Relaxed point defects in Sn3F8 (P21/c)

Each is one defect in a periodic cell, named by the atoms that it adds and removes. Nearby atoms may have rearranged, and its site needn't be the most stable one. Unless it was free, the lattice is the bulk crystal's, which may come from another functional.

One interstitial Co atom (CoF64Sn24, atomic moments summing to 3 μB), relaxed in r2SCAN+rVV10:
89
Lattice="0 -10.556 0 10.0887 -5.278 -0.0044 0.026 0 12.3912" pbc="T T T"
F 8.561 -14.769 0.535
F 8.335 -9.301 0.543
F 3.581 -4.223 0.542
F 3.438 -9.576 0.556
F 4.279 -12.187 0.726
F 4.266 -6.737 0.729
F 9.351 -6.878 0.797
Co 2.491 -5.801 1.264
F 9.888 -12.546 1.664
F 0.869 -4.862 1.688
F 0.91 -10.198 1.773
F 5.849 -10.237 1.774
F 5.94 -4.851 1.792
Sn 7.602 -7.755 1.96
Sn 7.882 -12.95 2.088
Sn 2.569 -2.256 2.107
Sn 2.364 -8.419 2.167
F 3.251 -10.961 3.041
F 9.207 -8.527 3.139
F 3.257 -5.671 3.056
F 8.241 -11.065 3.194
F 4.2 -8.578 3.191
F 8.308 -5.967 3.182
F 4.185 -3.116 3.152
F 9.014 -14.016 3.495
Sn 10 -10.324 4.036
Sn 5.064 -10.345 4.141
Sn 4.992 -4.949 4.089
F 1.695 -7.985 4.321
Sn 9.868 -5.246 4.332
F 6.673 -13.12 4.421
F 6.662 -7.94 4.384
F 1.737 -2.425 4.37
F 4.12 -6.939 5.51
F 3.403 -4.307 5.528
F 9.143 -12.253 5.579
F 4.13 -12.18 5.582
F 3.436 -9.65 5.571
F 8.442 -9.661 5.569
F 9.09 -6.994 5.643
F 8.399 -4.452 5.783
Sn 2.561 -7.953 6.141
Sn 7.556 -13.229 6.182
Sn 7.481 -8.025 6.175
Sn 2.549 -2.631 6.184
F 1.726 -6.24 6.638
F 5.898 -9.042 6.745
F 0.933 -3.619 6.705
F 6.7 -11.551 6.847
F 0.97 -8.932 6.775
F 6.652 -6.315 6.769
F 5.979 -3.688 6.795
F 1.688 -0.943 6.816
F 8.394 -13.376 7.992
F 8.338 -8.205 7.959
F 3.35 -8.054 7.959
F 3.382 -2.794 7.962
Sn 0.044 -5.495 8.109
Sn 5.028 -10.876 8.269
Sn 5.129 -5.515 8.259
Sn 0.108 -0.24 8.275
F 5.932 -12.607 9.237
F 5.903 -7.284 9.177
F 1.723 -4.714 9.166
F 0.852 -2.038 9.241
F 1.689 -9.915 9.333
F 6.578 -9.926 9.317
F 6.792 -4.672 9.326
F 0.815 -7.233 9.361
F 9.107 -10.122 9.981
Sn 7.597 -13.422 10.205
Sn 7.572 -8.22 10.219
Sn 2.509 -8.077 10.27
Sn 2.37 -3.017 10.356
F 4.24 -10.836 10.62
F 4.398 -5.464 10.627
F 9.327 -5.447 10.569
F 0.81 -3.711 11.623
F 5.802 -8.8 11.691
F 5.99 -3.462 11.681
F 6.765 -11.46 11.776
F 0.938 -8.845 11.766
F 1.931 -6.29 11.889
F 6.879 -6.226 11.908
F 1.64 -1.022 11.872
Sn 9.728 -10.76 12.111
Sn 0.054 -10.538 12.357
Sn 5.132 -10.541 12.356
Sn 5.306 -5.183 12.356

One interstitial Co atom (CoF64Sn24, charge +2, atomic moments summing to 3 μB), loosely relaxed in r2SCAN+rVV10:
89
Lattice="0 -10.556 0 10.0887 -5.278 -0.0044 0.026 0 12.3912" pbc="T T T"
F 8.549 -14.815 0.571
F 3.489 -9.603 0.595
F 8.384 -9.481 0.554
F 4.216 -6.842 0.591
F 3.49 -4.339 0.579
F 4.272 -12.221 0.73
F 9.299 -12.202 0.707
F 9.363 -6.904 0.833
Co 2.556 -5.986 1.326
F 0.978 -10.206 1.738
F 0.844 -4.939 1.679
F 5.888 -10.32 1.806
F 5.878 -5.002 1.766
Sn 7.659 -12.981 2.113
Sn 7.594 -7.624 2.118
Sn 2.571 -2.247 2.12
Sn 2.459 -8.548 2.187
F 3.219 -10.867 3.042
F 8.401 -11.163 3.079
F 3.222 -5.687 3.106
F 9.27 -13.838 3.177
F 4.262 -8.564 3.19
F 9.193 -8.523 3.171
F 8.294 -5.846 3.166
F 4.195 -3.095 3.161
Sn 4.945 -4.943 4.137
Sn 5.059 -10.364 4.203
Sn 9.972 -10.306 4.198
Sn 9.914 -15.673 4.282
F 1.751 -8.013 4.311
F 6.753 -13.063 4.392
F 6.716 -7.82 4.39
F 1.722 -2.392 4.367
F 4.093 -6.91 5.539
F 8.405 -14.896 5.635
F 4.116 -12.186 5.584
F 9.148 -12.181 5.598
F 3.463 -9.649 5.595
F 8.395 -9.623 5.586
F 9.12 -6.922 5.627
F 3.367 -4.307 5.553
Sn 7.554 -13.173 6.205
Sn 2.559 -7.959 6.158
Sn 7.517 -7.929 6.203
Sn 2.515 -2.618 6.181
F 0.956 -8.942 6.735
F 1.673 -6.266 6.728
F 0.929 -3.661 6.708
F 6.685 -11.487 6.803
F 5.929 -8.949 6.758
F 6.677 -6.225 6.791
F 5.965 -3.639 6.761
F 1.65 -0.939 6.805
F 8.409 -13.328 7.986
F 3.359 -8.102 7.975
F 8.361 -8.078 7.99
F 3.332 -2.792 7.983
Sn 0.121 -5.551 8.202
Sn 5.101 -10.823 8.281
Sn 5.125 -5.482 8.251
Sn 0.064 -0.259 8.259
F 5.953 -12.586 9.237
F 0.915 -7.328 9.227
F 5.908 -7.282 9.247
F 0.852 -2.055 9.206
F 1.738 -10.003 9.3
F 6.722 -9.954 9.308
F 1.725 -4.705 9.297
F 6.762 -4.662 9.319
Sn 7.604 -13.419 10.25
Sn 2.546 -8.236 10.207
Sn 7.518 -8.173 10.265
Sn 2.468 -2.894 10.264
F 9.245 -10.836 10.53
F 4.27 -10.808 10.649
F 9.3 -5.523 10.572
F 4.308 -5.414 10.593
F 0.764 -3.589 11.644
F 0.918 -8.886 11.719
F 5.864 -8.846 11.71
F 5.947 -3.481 11.714
F 6.799 -11.535 11.821
F 6.81 -6.273 11.816
F 1.634 -1.029 11.849
F 1.59 -6.212 11.974
Sn 9.951 -10.494 12.324
Sn 5.246 -5.218 12.314
Sn 0.036 -0.008 12.35
Sn 5.18 -10.585 12.386

One interstitial Fe atom (F64FeSn24, charge +2, atomic moments summing to 3.9 μB), loosely relaxed in r2SCAN+rVV10:
89
Lattice="0 -10.556 0 10.0887 -5.278 -0.0044 0.026 0 12.3912" pbc="T T T"
F 8.331 -9.495 0.529
F 8.53 -14.835 0.567
F 3.499 -9.611 0.554
F 4.204 -6.849 0.553
F 3.525 -4.349 0.574
F 4.283 -12.225 0.739
F 9.278 -12.219 0.7
F 9.304 -6.954 0.769
Fe 2.546 -5.946 1.377
F 0.92 -10.342 1.734
F 0.754 -4.938 1.706
F 5.887 -10.316 1.799
F 5.881 -5.053 1.765
Sn 7.648 -13 2.112
Sn 7.576 -7.619 2.115
Sn 2.576 -2.226 2.121
Sn 2.483 -8.624 2.231
F 3.21 -10.782 3.022
F 8.384 -11.177 3.082
F 3.215 -5.673 3.129
F 9.268 -13.838 3.172
F 4.329 -8.51 3.202
F 9.167 -8.53 3.168
F 8.312 -5.848 3.154
F 4.197 -3.091 3.162
Sn 5.101 -10.297 4.23
Sn 9.951 -10.31 4.197
Sn 4.966 -4.919 4.168
Sn 9.925 -15.66 4.269
F 6.756 -13.073 4.387
F 1.751 -7.911 4.373
F 6.712 -7.812 4.395
F 1.728 -2.352 4.356
F 3.366 -4.28 5.544
F 8.416 -14.896 5.637
F 4.111 -12.157 5.572
F 9.152 -12.179 5.605
F 3.47 -9.606 5.583
F 8.379 -9.628 5.583
F 4.113 -6.872 5.585
F 9.131 -6.924 5.611
Sn 7.558 -13.176 6.2
Sn 2.57 -7.925 6.193
Sn 7.528 -7.922 6.202
Sn 2.515 -2.592 6.176
F 5.932 -8.947 6.734
F 0.93 -3.634 6.698
F 5.963 -3.645 6.737
F 6.679 -11.496 6.794
F 0.972 -8.913 6.781
F 1.702 -6.229 6.782
F 6.698 -6.218 6.798
F 1.651 -0.91 6.792
F 8.408 -13.334 7.984
F 3.378 -8.096 8.002
F 8.376 -8.086 7.983
F 3.334 -2.764 7.977
Sn 0.123 -5.547 8.21
Sn 5.098 -10.843 8.286
Sn 5.125 -5.493 8.253
Sn 0.066 -0.244 8.251
F 5.955 -12.607 9.227
F 5.918 -7.294 9.236
F 0.851 -2.049 9.198
F 1.737 -10.006 9.311
F 6.733 -9.973 9.291
F 0.917 -7.32 9.253
F 1.724 -4.697 9.297
F 6.767 -4.671 9.312
Sn 7.612 -13.432 10.244
Sn 2.538 -8.247 10.231
Sn 7.527 -8.189 10.253
Sn 2.462 -2.884 10.266
F 9.244 -10.863 10.529
F 4.282 -10.852 10.64
F 9.286 -5.514 10.553
F 4.325 -5.409 10.574
F 0.757 -3.617 11.649
F 0.915 -8.911 11.743
F 5.863 -8.862 11.674
F 5.975 -3.505 11.727
F 6.804 -11.553 11.812
F 6.824 -6.306 11.788
F 1.611 -1.057 11.816
F 1.585 -6.208 12.036
Sn 9.912 -10.502 12.33
Sn 10.102 -5.317 12.338
Sn 5.265 -5.248 12.301
Sn 5.191 -10.596 12.375

One interstitial Fe atom (F64FeSn24, charge +4, atomic moments summing to 4.1 μB), loosely relaxed in r2SCAN+rVV10:
89
Lattice="0 -10.556 0 10.0887 -5.278 -0.0044 0.026 0 12.3912" pbc="T T T"
Sn 5.237 -10.63 0.004
Sn 0.048 -5.397 0.19
F 8.465 -14.812 0.465
F 3.625 -9.589 0.471
F 4.323 -7.04 0.463
F 3.493 -4.276 0.492
F 4.347 -12.318 0.622
F 9.158 -6.971 0.627
F 8.627 -9.579 0.77
F 9.277 -12.291 1.067
Sn 7.245 -13.375 1.613
F 5.986 -5.082 1.587
F 0.743 -10.357 1.788
F 5.966 -10.428 1.827
Sn 2.802 -7.837 1.855
Sn 2.709 -2.366 1.977
Sn 7.665 -7.739 2.132
F 0.764 -5.443 2.143
F 3.425 -5.942 2.841
F 3.484 -11.167 2.974
F 4.479 -8.456 2.953
F 8.285 -5.807 3.023
F 9.178 -13.757 3.12
F 4.254 -3.294 3.063
F 8.363 -10.917 3.233
F 9.423 -8.204 3.345
Fe 9.823 -11.979 3.395
Sn 4.935 -5.138 4.042
Sn 9.945 -15.73 4.141
Sn 5.064 -10.245 4.064
F 6.655 -13.039 4.273
F 1.405 -7.401 4.271
F 6.836 -7.797 4.47
F 1.688 -2.428 4.523
Sn 0.264 -4.216 4.705
F 3.158 -9.438 5.168
F 9.132 -12.26 5.327
F 8.304 -4.379 5.449
F 3.915 -6.828 5.515
F 3.365 -4.238 5.513
F 4.251 -12.04 5.674
F 9.176 -6.901 5.775
F 8.586 -9.447 5.924
Sn 7.485 -13.216 6.039
Sn 2.348 -7.874 6.083
Sn 7.492 -7.804 6.323
Sn 2.727 -2.519 6.279
F 0.773 -8.947 6.508
F 5.873 -3.587 6.736
F 1.006 -3.52 6.689
F 6.825 -11.479 6.754
F 1.486 -6.221 6.802
F 6.567 -6.13 6.762
F 1.823 -11.437 6.911
F 5.981 -8.907 6.884
F 8.396 -13.417 7.8
F 3.185 -8.183 7.856
Sn 4.957 -5.368 8.133
F 3.457 -2.872 8.066
F 8.213 -7.752 8.235
Sn 5.241 -10.801 8.252
Sn 0.133 -0.296 8.3
Sn 10.102 -10.893 8.505
F 6.089 -12.553 9.205
F 0.806 -7.456 9.229
F 5.7 -7.349 9.248
F 6.694 -4.748 9.19
F 0.826 -2.141 9.23
F 1.797 -10.093 9.365
F 6.894 -9.825 9.378
F 1.7 -4.776 9.416
Sn 7.683 -13.604 10.048
Sn 2.515 -8.266 10.212
Sn 7.293 -7.994 10.242
Sn 2.424 -2.922 10.406
F 4.228 -5.392 10.463
F 4.518 -10.767 10.579
F 9.255 -5.669 10.6
F 9.366 -10.963 10.788
F 6.664 -6.37 11.576
F 0.847 -8.954 11.663
F 6.063 -3.657 11.703
F 6.193 -8.923 11.795
F 0.913 -3.717 11.922
F 1.638 -1.096 11.869
F 6.868 -11.721 12.027
F 1.683 -6.394 12.101
Sn 5.061 -5.295 12.239
Sn 0.035 -0.066 12.372

One interstitial Fe atom (F64FeSn24, atomic moments summing to 3.9 μB), loosely relaxed in r2SCAN+rVV10:
89
Lattice="0 -10.556 0 10.0887 -5.278 -0.0044 0.026 0 12.3912" pbc="T T T"
Sn 0.044 -5.226 0.017
Sn 5.088 -10.542 0.055
F 3.432 -4.251 0.464
F 8.407 -14.639 0.579
F 8.501 -9.568 0.57
F 3.51 -9.507 0.616
F 9.374 -12.277 0.679
F 4.269 -6.937 0.69
F 4.323 -12.242 0.761
Fe 0.184 -8.892 1.104
F 9.614 -7.186 1.347
F 0.814 -5.016 1.822
F 5.853 -4.958 1.755
F 5.897 -10.277 1.854
Sn 7.425 -12.943 2.018
Sn 2.564 -2.303 2.05
F 0.992 -10.298 2.072
Sn 7.716 -7.674 2.129
Sn 2.709 -7.641 2.06
F 9.243 -13.847 2.928
F 8.385 -11.237 3.041
F 3.367 -5.872 3.001
F 3.417 -11.122 3.08
F 4.172 -3.243 3.13
F 4.233 -8.474 3.154
F 8.292 -5.867 3.226
F 9.075 -8.649 3.396
Sn 4.986 -4.993 4.089
Sn 9.994 -15.732 4.231
Sn 9.968 -10.427 4.187
Sn 5.011 -10.302 4.17
F 6.694 -13.068 4.339
F 1.742 -7.702 4.321
F 1.671 -2.391 4.384
F 6.709 -7.811 4.458
F 9.092 -12.262 5.546
F 3.368 -9.579 5.517
F 8.333 -4.36 5.509
F 3.322 -4.345 5.467
F 4.164 -12.213 5.569
F 9.152 -6.978 5.645
F 4.127 -6.877 5.584
F 8.417 -9.703 5.706
Sn 2.53 -7.878 6.142
Sn 2.549 -2.641 6.147
Sn 7.491 -13.236 6.157
Sn 7.56 -7.979 6.235
F 0.92 -8.872 6.688
F 5.904 -3.708 6.693
F 1.811 -11.479 6.795
F 6.671 -11.546 6.8
F 5.959 -8.963 6.826
F 1.653 -6.205 6.789
F 0.948 -3.611 6.777
F 6.742 -6.278 6.889
F 8.365 -13.46 7.923
F 3.346 -8.046 7.939
F 3.375 -2.842 7.934
F 8.387 -8.153 8.039
Sn 0.066 -0.164 8.105
Sn 5.093 -10.855 8.294
Sn 5.074 -5.578 8.254
Sn 0.092 -5.488 8.277
F 5.893 -12.616 9.168
F 1.743 -9.927 9.174
F 0.885 -7.284 9.246
F 5.888 -7.363 9.258
F 6.653 -4.673 9.296
F 1.659 -4.606 9.338
F 6.746 -10.004 9.352
F 0.814 -1.86 9.481
F 9.199 -15.276 9.965
Sn 7.608 -13.498 10.231
Sn 2.477 -8.218 10.279
Sn 7.49 -8.221 10.285
Sn 2.551 -2.804 10.349
F 9.33 -10.733 10.624
F 4.254 -5.559 10.576
F 4.31 -10.813 10.655
F 0.935 -8.977 11.659
F 5.915 -8.857 11.723
F 5.887 -3.561 11.666
F 0.862 -3.529 11.722
F 6.693 -6.246 11.815
Sn 9.886 -6.037 11.822
F 1.637 -6.287 11.88
F 1.904 -1.148 11.892
F 6.746 -11.528 11.987
Sn 5.084 -5.24 12.349

One interstitial Fe atom (F64FeSn24, charge -2, atomic moments summing to 3.9 μB), loosely relaxed in r2SCAN+rVV10:
89
Lattice="0 -10.556 0 10.0887 -5.278 -0.0044 0.026 0 12.3912" pbc="T T T"
Sn 5.072 -10.539 0.023
Sn 5.052 -5.263 0.017
F 7.981 -9.142 0.241
Sn 0.053 -4.95 0.153
F 3.459 -9.58 0.535
F 3.415 -4.265 0.511
F 8.568 -14.781 0.601
F 4.193 -6.924 0.725
F 9.254 -12.362 0.756
F 4.399 -12.241 0.857
Fe 0.322 -8.641 1.158
F 9.492 -7.266 1.308
F 0.82 -10.436 1.657
F 5.861 -10.162 1.814
F 5.846 -4.953 1.806
Sn 7.516 -13.032 1.978
Sn 7.549 -7.752 2.013
Sn 2.612 -2.302 2.025
Sn 2.564 -7.513 2.196
F 1.08 -5.817 2.431
F 9.275 -13.885 3.027
F 8.391 -11.347 3.109
F 3.333 -11.083 3.074
F 3.536 -5.892 3.057
F 8.937 -8.816 3.215
F 4.179 -8.466 3.202
F 8.224 -5.857 3.204
F 4.203 -3.23 3.153
Sn 4.986 -10.251 4.125
Sn 9.935 -5.244 4.148
Sn 9.972 -10.441 4.237
Sn 5.087 -4.94 4.17
F 1.671 -2.442 4.334
F 6.713 -13.115 4.368
F 1.801 -7.604 4.386
F 6.611 -7.797 4.51
F 8.4 -14.927 5.529
F 4.157 -12.2 5.497
F 9.102 -7.006 5.528
F 3.353 -4.319 5.477
F 9.129 -12.286 5.6
F 3.418 -9.509 5.556
F 4.176 -6.818 5.63
F 8.267 -9.712 5.692
Sn 2.546 -2.606 6.118
Sn 7.519 -13.245 6.175
Sn 7.519 -7.973 6.248
Sn 2.583 -7.818 6.219
F 1.812 -11.402 6.626
F 0.957 -8.831 6.664
F 5.937 -3.718 6.702
F 6.665 -11.567 6.792
F 1.684 -6.167 6.833
F 0.955 -3.528 6.787
F 5.924 -8.938 6.889
F 6.749 -6.248 6.893
F 3.433 -2.755 7.874
F 8.373 -13.473 7.952
F 8.432 -8.134 7.994
F 3.427 -7.977 7.982
Sn 0.131 -0.098 8.107
Sn 5.101 -10.87 8.329
Sn 5.06 -5.609 8.315
Sn 0.038 -5.467 8.434
F 5.953 -12.634 9.143
F 1.743 -9.805 9.13
F 5.897 -7.332 9.245
F 1.78 -4.683 9.249
F 1.096 -1.758 9.207
F 6.778 -10.04 9.347
F 0.808 -7.292 9.274
F 6.638 -4.669 9.357
F 9.171 -15.254 9.916
Sn 7.667 -13.538 10.252
Sn 2.596 -2.823 10.281
Sn 7.513 -8.263 10.37
Sn 2.409 -8.076 10.456
F 4.339 -10.993 10.637
F 9.344 -10.634 10.574
F 4.275 -5.578 10.628
F 0.738 -3.258 11.227
F 5.698 -8.851 11.517
F 0.95 -9.108 11.655
F 5.922 -3.601 11.746
F 1.575 -6.482 11.834
F 6.682 -6.303 11.911
Sn 10.024 -6.029 11.93
F 6.743 -11.509 11.996
F 2.058 -1.242 11.976

One interstitial Fe atom (F64FeSn24, charge -4, atomic moments summing to 3.9 μB), loosely relaxed in r2SCAN+rVV10:
89
Lattice="0 -10.556 0 10.0887 -5.278 -0.0044 0.026 0 12.3912" pbc="T T T"
Sn 9.962 -10.406 0.009
Sn 5.111 -10.491 0.09
Fe 0.678 -7.697 0.162
Sn 0.25 -10.379 0.302
F 8.343 -9.207 0.264
F 8.847 -12.964 0.51
F 3.292 -4.046 0.452
F 3.443 -9.571 0.638
F 4.436 -12.229 0.755
F 9.552 -6.936 0.853
F 8.238 -4.781 1.105
F 4.451 -7.228 1.356
F 5.895 -10.116 1.86
Sn 7.641 -7.261 1.878
F 5.716 -4.999 1.897
F 0.828 -4.425 1.893
Sn 2.559 -2.457 1.893
Sn 7.483 -13.483 2.07
Sn 2.642 -7.685 2.146
F 0.929 -10.677 2.37
F 8.644 -11.288 2.655
F 3.544 -11.235 3.092
F 8.955 -8.54 3.132
F 9.228 -13.941 3.208
F 3.165 -5.882 3.2
F 4.091 -3.331 3.174
F 3.991 -8.64 3.357
F 8.392 -5.89 3.417
Sn 9.957 -10.238 3.884
Sn 4.954 -5.056 4.048
Sn 5.002 -10.364 4.221
F 1.635 -7.906 4.3
Sn 10.097 -15.645 4.353
F 1.635 -2.392 4.42
F 6.639 -12.98 4.545
F 6.578 -7.697 4.473
F 8.222 -9.727 5.401
F 9.126 -12.238 5.547
F 4.101 -6.979 5.511
F 4.111 -12.148 5.647
F 3.27 -9.691 5.557
F 3.393 -4.255 5.582
F 9.176 -7.063 5.666
F 8.296 -4.371 5.689
Sn 2.485 -7.922 6.111
Sn 7.531 -8.024 6.159
Sn 2.488 -2.595 6.185
Sn 7.582 -13.18 6.267
F 1.678 -6.156 6.409
F 5.924 -8.988 6.805
F 0.915 -8.838 6.837
F 0.935 -3.65 6.78
F 5.979 -3.584 6.919
F 1.603 -0.964 6.873
F 6.753 -11.499 6.976
F 6.859 -6.347 6.987
F 3.505 -8.259 7.786
F 8.426 -8.415 7.873
F 3.374 -2.78 7.948
F 8.473 -13.328 8.025
Sn 0.112 -5.417 8.214
Sn 5.089 -5.43 8.236
Sn 5.082 -10.834 8.338
Sn 10.058 -5.559 8.528
F 1.591 -6.966 8.776
F 1.832 -10.131 9.215
F 0.759 -2.073 9.233
F 5.88 -12.596 9.349
F 6.799 -4.671 9.29
F 1.678 -4.499 9.279
F 6.584 -9.908 9.39
F 5.776 -7.141 9.479
Sn 2.697 -8.252 10.009
F 4.215 -4.571 10.038
F 9.321 -10.569 10.291
Sn 7.523 -13.449 10.389
Sn 7.537 -8.038 10.406
Sn 2.534 -2.8 10.355
F 0.627 -8.257 10.614
F 4.296 -10.812 10.716
F 9.504 -5.544 10.717
F 0.85 -3.497 11.616
F 5.827 -8.784 11.716
F 6.767 -11.428 11.897
F 2.339 -6.822 11.868
F 7.134 -6.537 11.901
F 6.181 -3.596 11.88
F 1.829 -1.068 12.083
Sn 4.939 -5.458 12.197

One interstitial Fe atom (F64FeSn24, charge -3, atomic moments summing to 4.8 μB), loosely relaxed in r2SCAN+rVV10:
89
Lattice="0 -10.556 0 10.0887 -5.278 -0.0044 0.026 0 12.3912" pbc="T T T"
Sn 5.08 -10.526 0.022
Sn 5.069 -5.261 -0.003
F 7.921 -9.103 0.221
Sn 0.006 -4.972 0.154
F 3.437 -9.624 0.539
F 3.317 -4.123 0.502
F 8.588 -14.833 0.632
F 9.266 -12.418 0.736
F 4.088 -7.015 0.787
F 4.443 -12.24 0.86
Fe 0.342 -8.671 1.206
F 9.47 -7.288 1.273
F 0.824 -10.471 1.688
F 5.857 -10.13 1.814
Sn 7.507 -13.088 1.948
F 5.915 -4.929 1.941
Sn 7.519 -7.714 1.994
Sn 2.625 -2.369 1.951
Sn 2.566 -7.527 2.188
F 1.113 -5.777 2.387
F 9.265 -13.904 3.036
F 8.411 -11.366 3.069
F 3.359 -11.11 3.067
F 3.536 -5.92 3.092
F 4.197 -3.248 3.144
F 8.91 -8.823 3.182
F 4.15 -8.492 3.22
F 8.283 -5.882 3.206
Sn 4.965 -10.273 4.127
Sn 5.121 -4.953 4.126
Sn 9.966 -10.432 4.195
Sn 9.977 -5.254 4.167
F 6.717 -13.109 4.35
F 1.641 -2.437 4.348
F 1.773 -7.596 4.419
F 6.615 -7.775 4.512
F 8.409 -14.922 5.512
F 4.145 -12.204 5.497
F 9.126 -7.006 5.52
F 3.329 -4.333 5.462
F 9.128 -12.271 5.574
F 3.397 -9.528 5.569
F 4.181 -6.856 5.642
F 8.27 -9.695 5.664
Sn 2.537 -2.63 6.112
Sn 7.525 -13.24 6.159
Sn 7.528 -7.957 6.245
Sn 2.579 -7.823 6.232
F 1.805 -11.43 6.655
F 0.958 -8.841 6.692
F 5.938 -3.686 6.698
F 6.678 -11.555 6.786
F 0.94 -3.544 6.788
F 5.934 -8.93 6.889
F 1.68 -6.174 6.857
F 6.792 -6.233 6.897
F 8.398 -13.477 7.918
F 3.427 -2.777 7.868
F 8.461 -8.139 7.973
F 3.412 -7.994 8.003
Sn 0.121 -0.113 8.139
Sn 5.112 -10.842 8.33
Sn 5.026 -5.576 8.328
Sn 10.097 -10.746 8.425
F 5.958 -12.611 9.142
F 1.724 -9.81 9.169
F 1.734 -4.657 9.242
F 1.072 -1.769 9.247
F 0.82 -7.281 9.276
F 5.897 -7.295 9.251
F 6.625 -4.627 9.336
F 6.75 -10.01 9.354
F 9.147 -15.286 9.945
Sn 7.655 -13.501 10.261
Sn 2.605 -2.847 10.305
Sn 7.501 -8.18 10.421
Sn 2.408 -8.049 10.478
F 4.208 -5.513 10.458
F 4.35 -11.004 10.641
F 9.339 -10.642 10.558
F 0.763 -3.285 11.283
F 5.653 -8.827 11.503
F 0.941 -9.086 11.676
F 6.072 -3.513 11.727
F 1.563 -6.438 11.818
F 6.843 -6.416 11.884
Sn 10.031 -6.021 11.929
F 6.77 -11.461 11.993
F 2.09 -1.262 11.986

One interstitial Fe atom (F64FeSn24, charge -1, atomic moments summing to 3 μB), loosely relaxed in r2SCAN+rVV10:
89
Lattice="0 -10.556 0 10.0887 -5.278 -0.0044 0.026 0 12.3912" pbc="T T T"
Sn 5.088 -10.525 0.044
F 8.423 -9.256 0.524
F 3.462 -4.258 0.488
F 8.728 -15.056 0.612
F 3.499 -9.514 0.609
F 4.338 -12.241 0.725
F 4.264 -6.932 0.71
F 9.336 -12.537 0.836
Fe 0.356 -8.862 1.257
F 9.631 -7.02 1.38
F 5.894 -10.254 1.845
F 5.867 -4.991 1.788
F 0.727 -5.051 1.855
Sn 2.578 -2.293 2.025
Sn 7.496 -13.005 2.089
Sn 2.686 -7.593 2.076
Sn 7.711 -7.616 2.053
F 1.101 -10.303 2.221
F 8.341 -11.246 3.026
F 3.369 -5.849 3.012
F 9.223 -13.889 3.08
F 3.488 -11.146 3.054
F 4.219 -8.461 3.134
F 4.195 -3.253 3.116
F 9.054 -8.634 3.331
F 8.277 -5.857 3.317
Sn 9.985 -10.39 4.087
Sn 5.045 -10.268 4.143
Sn 5.013 -4.986 4.11
Sn 9.993 -15.757 4.294
F 6.709 -13.072 4.338
F 1.77 -7.679 4.338
F 1.691 -2.378 4.364
F 6.651 -7.811 4.455
F 3.323 -4.339 5.441
F 9.088 -12.267 5.541
F 4.181 -12.211 5.535
F 3.374 -9.576 5.488
F 8.355 -9.714 5.626
F 9.126 -7.02 5.648
F 4.159 -6.883 5.576
F 8.333 -4.366 5.597
Sn 2.57 -2.627 6.136
Sn 7.492 -13.217 6.174
Sn 7.513 -8.009 6.214
Sn 2.562 -7.878 6.16
F 0.933 -8.853 6.704
F 5.904 -3.696 6.68
F 0.953 -3.574 6.735
F 1.843 -11.456 6.78
F 6.637 -11.542 6.798
F 5.908 -8.977 6.815
F 1.735 -6.191 6.792
F 6.736 -6.297 6.892
F 3.372 -8.071 7.943
F 3.416 -2.839 7.902
F 8.344 -13.417 7.956
F 8.366 -8.226 8.003
Sn 0.087 -0.164 8.113
Sn 0.081 -5.458 8.242
Sn 5.01 -10.879 8.295
Sn 5.056 -5.594 8.281
F 5.876 -12.614 9.173
F 1.705 -9.912 9.179
F 5.882 -7.344 9.233
F 6.66 -10.013 9.316
F 0.79 -7.261 9.317
F 1.681 -4.616 9.29
F 6.63 -4.634 9.309
F 0.867 -1.903 9.372
F 9.168 -15.201 9.925
Sn 7.618 -13.468 10.207
F 9.221 -10.349 10.294
Sn 7.508 -8.282 10.25
Sn 2.366 -8.18 10.395
Sn 2.521 -2.814 10.386
F 4.286 -5.551 10.597
F 4.303 -10.837 10.65
F 0.908 -9.136 11.706
F 5.856 -8.833 11.684
F 0.945 -3.552 11.734
F 5.977 -3.572 11.741
F 6.713 -6.252 11.847
Sn 9.796 -6.081 11.751
F 1.632 -6.441 11.876
F 1.866 -1.153 11.908
F 6.775 -11.46 11.971
Sn 10.018 -10.539 12.319
Sn 5.113 -5.241 12.37
